Relaxed structures: Fm-3m CaF2(111) on Immm RbO(011)

6 cells of CaF2(111) on 4 of RbO(011), with [01-1] along [3-11]; the film is strained by +1.3% and −1.6% in the plane and +0.3% along its normal. The learned potential PET-MAD placed the film on the substrate, for up to three pairs of terminations. DFT then relaxed up to 6 Å on each side of the interface, with the rest of the substrate held and the rest of the film rigid, and the same atoms of each slab alone.

The interface (36 Ca, 72 F, 32 O and 32 Rb atoms), relaxed in r2SCAN+rVV10:
172
Lattice="-6.21 4.6033 0 -4.14 -9.2067 0 0 0 50.4" pbc="T T F"
Rb -4.153 -7.579 7.141
Rb -6.223 -2.975 7.141
Rb -2.083 -2.975 7.141
Rb -4.153 1.628 7.141
O -8.296 -4.752 7.696
O -4.156 -4.752 7.696
O -6.226 -0.148 7.696
O -2.086 -0.148 7.696
O -8.297 -3.763 8.844
O -4.157 -3.763 8.844
O -6.228 0.84 8.844
O -2.087 0.84 8.844
Rb -6.222 -5.559 9.386
Rb -8.292 -0.956 9.386
Rb -4.152 -0.956 9.386
Rb -6.222 3.648 9.386
Rb -8.28 -3.698 11.708
Rb -4.14 -3.698 11.708
Rb -6.21 0.906 11.708
Rb -2.07 0.906 11.708
O -6.21 -5.503 12.244
O -8.28 -0.9 12.244
O -4.14 -0.9 12.244
O -6.21 3.704 12.244
O -4.14 -9.127 13.4
O -6.21 -4.523 13.4
O -2.07 -4.524 13.4
O -4.14 0.08 13.4
Rb -4.14 -6.329 13.937
Rb -6.21 -1.726 13.937
Rb -2.07 -1.725 13.937
Rb -4.14 2.878 13.937
Rb -4.14 -9.058 16.248
Rb -6.21 -4.454 16.248
Rb -2.07 -4.454 16.248
Rb -4.14 0.149 16.248
O -4.14 -6.26 16.785
O -6.21 -1.656 16.785
O -2.07 -1.656 16.785
O -4.14 2.947 16.785
O -8.28 -5.28 17.941
O -4.14 -5.28 17.941
O -6.21 -0.677 17.941
O -2.07 -0.677 17.941
Rb -6.208 -7.083 18.479
Rb -8.279 -2.475 18.486
Rb -4.141 -2.474 18.487
Rb -6.211 2.129 18.49
Rb -8.284 -5.208 20.798
Rb -4.121 -5.206 20.794
Rb -6.199 -0.592 20.821
Rb -2.063 -0.611 20.814
O -6.21 -7.042 21.348
O -8.268 -2.418 21.384
O -4.12 -2.427 21.391
O -6.209 2.171 21.452
O -6.203 -5.991 22.426
O -8.273 -1.397 22.493
O -4.127 -1.403 22.496
O -6.204 3.234 22.519
Rb -4.137 -7.808 23.034
Rb -6.193 -3.217 23.012
Rb -2.069 -3.192 23.102
Rb -4.128 1.419 23.061
F -2.783 -4.788 25.847
F -9.327 -4.045 25.817
F -5.502 1.262 25.808
F -6.225 -6.399 25.905
F -5.894 -2.576 25.857
F -2.426 -0.999 25.858
Ca -3.703 -2.771 26.646
Ca -6.803 -0.503 26.611
Ca -6.445 3.341 26.573
Ca -4.036 -6.598 26.651
Ca -7.159 -4.349 26.656
Ca -3.332 1.027 26.68
F -4.96 -4.58 27.445
F -1.487 -3.051 27.408
F -8.069 -2.284 27.43
F -4.625 -0.758 27.439
F -1.135 0.773 27.433
F -4.289 3.072 27.427
F -4.045 -6.6 28.981
F -7.159 -4.306 28.977
F -3.695 -2.766 28.976
F -6.808 -0.467 28.966
F -3.352 1.064 28.984
F -6.46 3.366 28.964
Ca -1.508 -3.027 29.749
Ca -4.965 -4.564 29.768
Ca -8.07 -2.257 29.763
Ca -4.623 -0.731 29.768
Ca -1.161 0.798 29.761
Ca -4.283 3.107 29.764
F -6.23 -6.361 30.549
F -5.884 -2.525 30.549
F -2.776 -4.822 30.551
F -9.331 -4.058 30.552
F -2.433 -0.99 30.551
F -5.538 1.309 30.55
F -4.972 -4.539 32.109
F -1.522 -3.004 32.109
F -8.077 -2.237 32.109
F -4.627 -0.702 32.109
F -1.177 0.832 32.109
F -4.282 3.134 32.109
Ca -6.235 -6.338 32.898
Ca -2.785 -4.803 32.898
Ca -9.34 -4.036 32.898
Ca -5.89 -2.502 32.898
Ca -2.44 -0.967 32.898
Ca -5.545 1.334 32.898
F -4.048 -6.602 33.686
F -7.152 -4.3 33.686
F -3.703 -2.766 33.686
F -6.808 -0.464 33.686
F -3.357 1.071 33.686
F -6.463 3.372 33.686
F -6.237 -6.329 35.25
F -2.787 -4.794 35.25
F -9.342 -4.027 35.25
F -5.892 -2.493 35.25
F -2.442 -0.958 35.25
F -5.547 1.343 35.25
Ca -4.05 -6.594 36.039
Ca -7.155 -4.292 36.039
Ca -3.705 -2.757 36.039
Ca -6.81 -0.456 36.039
Ca -3.36 1.079 36.039
Ca -6.465 3.38 36.039
F -4.968 -4.556 36.827
F -1.518 -3.021 36.827
F -8.072 -2.254 36.827
F -4.622 -0.72 36.827
F -1.173 0.815 36.827
F -4.277 3.116 36.827
F -4.054 -6.571 38.396
F -7.159 -4.269 38.396
F -3.709 -2.735 38.396
F -6.814 -0.433 38.396
F -3.364 1.101 38.396
F -6.469 3.403 38.396
Ca -4.97 -4.532 39.189
Ca -1.52 -2.998 39.189
Ca -8.075 -2.231 39.189
Ca -4.625 -0.696 39.189
Ca -1.175 0.838 39.189
Ca -4.28 3.14 39.189
F -6.238 -6.327 39.977
F -2.788 -4.792 39.977
F -9.343 -4.025 39.977
F -5.893 -2.49 39.977
F -2.443 -0.956 39.977
F -5.548 1.346 39.977
F -4.987 -4.505 41.518
F -1.537 -2.971 41.518
F -8.092 -2.204 41.518
F -4.642 -0.669 41.518
F -1.192 0.865 41.518
F -4.297 3.167 41.518
Ca -6.249 -6.301 42.312
Ca -2.799 -4.767 42.312
Ca -9.354 -4 42.312
Ca -5.904 -2.465 42.312
Ca -2.454 -0.931 42.312
Ca -5.559 1.371 42.312
F -4.067 -6.555 43.127
F -7.172 -4.253 43.127
F -3.722 -2.718 43.127
F -6.827 -0.417 43.127
F -3.377 1.118 43.127
F -6.482 3.419 43.127

The strained slab of Fm-3m CaF2(111) alone (36 Ca and 72 F atoms), relaxed in r2SCAN+rVV10:
108
Lattice="-6.21 4.6033 0 -4.14 -9.2067 0 0 0 30.72" pbc="T T F"
F -6.221 -6.382 6.726
F -2.771 -4.848 6.725
F -9.325 -4.081 6.726
F -5.876 -2.546 6.726
F -2.426 -1.012 6.726
F -5.531 1.29 6.726
Ca -4.038 -6.632 7.527
Ca -7.144 -4.331 7.527
Ca -3.693 -2.796 7.527
Ca -6.798 -0.495 7.527
Ca -3.348 1.04 7.527
Ca -6.453 3.341 7.527
F -4.955 -4.595 8.318
F -1.506 -3.06 8.318
F -8.062 -2.293 8.318
F -4.611 -0.759 8.318
F -1.16 0.776 8.318
F -4.266 3.078 8.318
F -4.045 -6.61 9.859
F -7.15 -4.308 9.858
F -3.7 -2.774 9.858
F -6.805 -0.472 9.858
F -3.355 1.062 9.858
F -6.46 3.364 9.859
Ca -4.964 -4.569 10.651
Ca -1.514 -3.034 10.652
Ca -8.069 -2.267 10.652
Ca -4.619 -0.733 10.652
Ca -1.169 0.801 10.652
Ca -4.274 3.103 10.652
F -6.228 -6.365 11.436
F -2.777 -4.831 11.436
F -9.332 -4.063 11.436
F -5.882 -2.529 11.436
F -2.432 -0.995 11.437
F -5.537 1.307 11.436
F -4.972 -4.543 13.001
F -1.522 -3.009 13.001
F -8.077 -2.241 13.001
F -4.627 -0.707 13.001
F -1.177 0.828 13.001
F -4.282 3.129 13.001
Ca -6.235 -6.342 13.789
Ca -2.785 -4.808 13.789
Ca -9.34 -4.04 13.789
Ca -5.89 -2.506 13.789
Ca -2.44 -0.972 13.789
Ca -5.545 1.33 13.789
F -4.048 -6.606 14.578
F -7.153 -4.304 14.578
F -3.703 -2.77 14.578
F -6.808 -0.468 14.578
F -3.358 1.066 14.578
F -6.463 3.368 14.578
F -6.237 -6.333 16.142
F -2.787 -4.799 16.142
F -9.342 -4.031 16.142
F -5.892 -2.497 16.142
F -2.442 -0.963 16.142
F -5.547 1.339 16.142
Ca -4.05 -6.598 16.93
Ca -7.155 -4.296 16.93
Ca -3.705 -2.762 16.93
Ca -6.81 -0.46 16.93
Ca -3.36 1.074 16.93
Ca -6.465 3.376 16.93
F -4.968 -4.56 17.719
F -1.518 -3.026 17.719
F -8.073 -2.258 17.719
F -4.623 -0.724 17.719
F -1.173 0.81 17.719
F -4.278 3.112 17.719
F -4.054 -6.575 19.287
F -7.159 -4.274 19.287
F -3.709 -2.739 19.287
F -6.814 -0.438 19.287
F -3.364 1.097 19.287
F -6.469 3.398 19.287
Ca -4.97 -4.537 20.08
Ca -1.52 -3.002 20.08
Ca -8.075 -2.235 20.08
Ca -4.625 -0.701 20.08
Ca -1.175 0.834 20.08
Ca -4.28 3.135 20.08
F -6.238 -6.331 20.868
F -2.788 -4.796 20.868
F -9.343 -4.029 20.868
F -5.893 -2.495 20.868
F -2.443 -0.96 20.868
F -5.548 1.341 20.868
F -4.987 -4.51 22.409
F -1.537 -2.975 22.409
F -8.092 -2.208 22.409
F -4.642 -0.673 22.409
F -1.192 0.861 22.409
F -4.297 3.163 22.409
Ca -6.249 -6.306 23.204
Ca -2.799 -4.771 23.204
Ca -9.354 -4.004 23.204
Ca -5.904 -2.47 23.204
Ca -2.454 -0.935 23.204
Ca -5.559 1.366 23.204
F -4.067 -6.559 24.018
F -7.172 -4.257 24.018
F -3.722 -2.723 24.018
F -6.827 -0.421 24.018
F -3.377 1.113 24.018
F -6.482 3.415 24.018
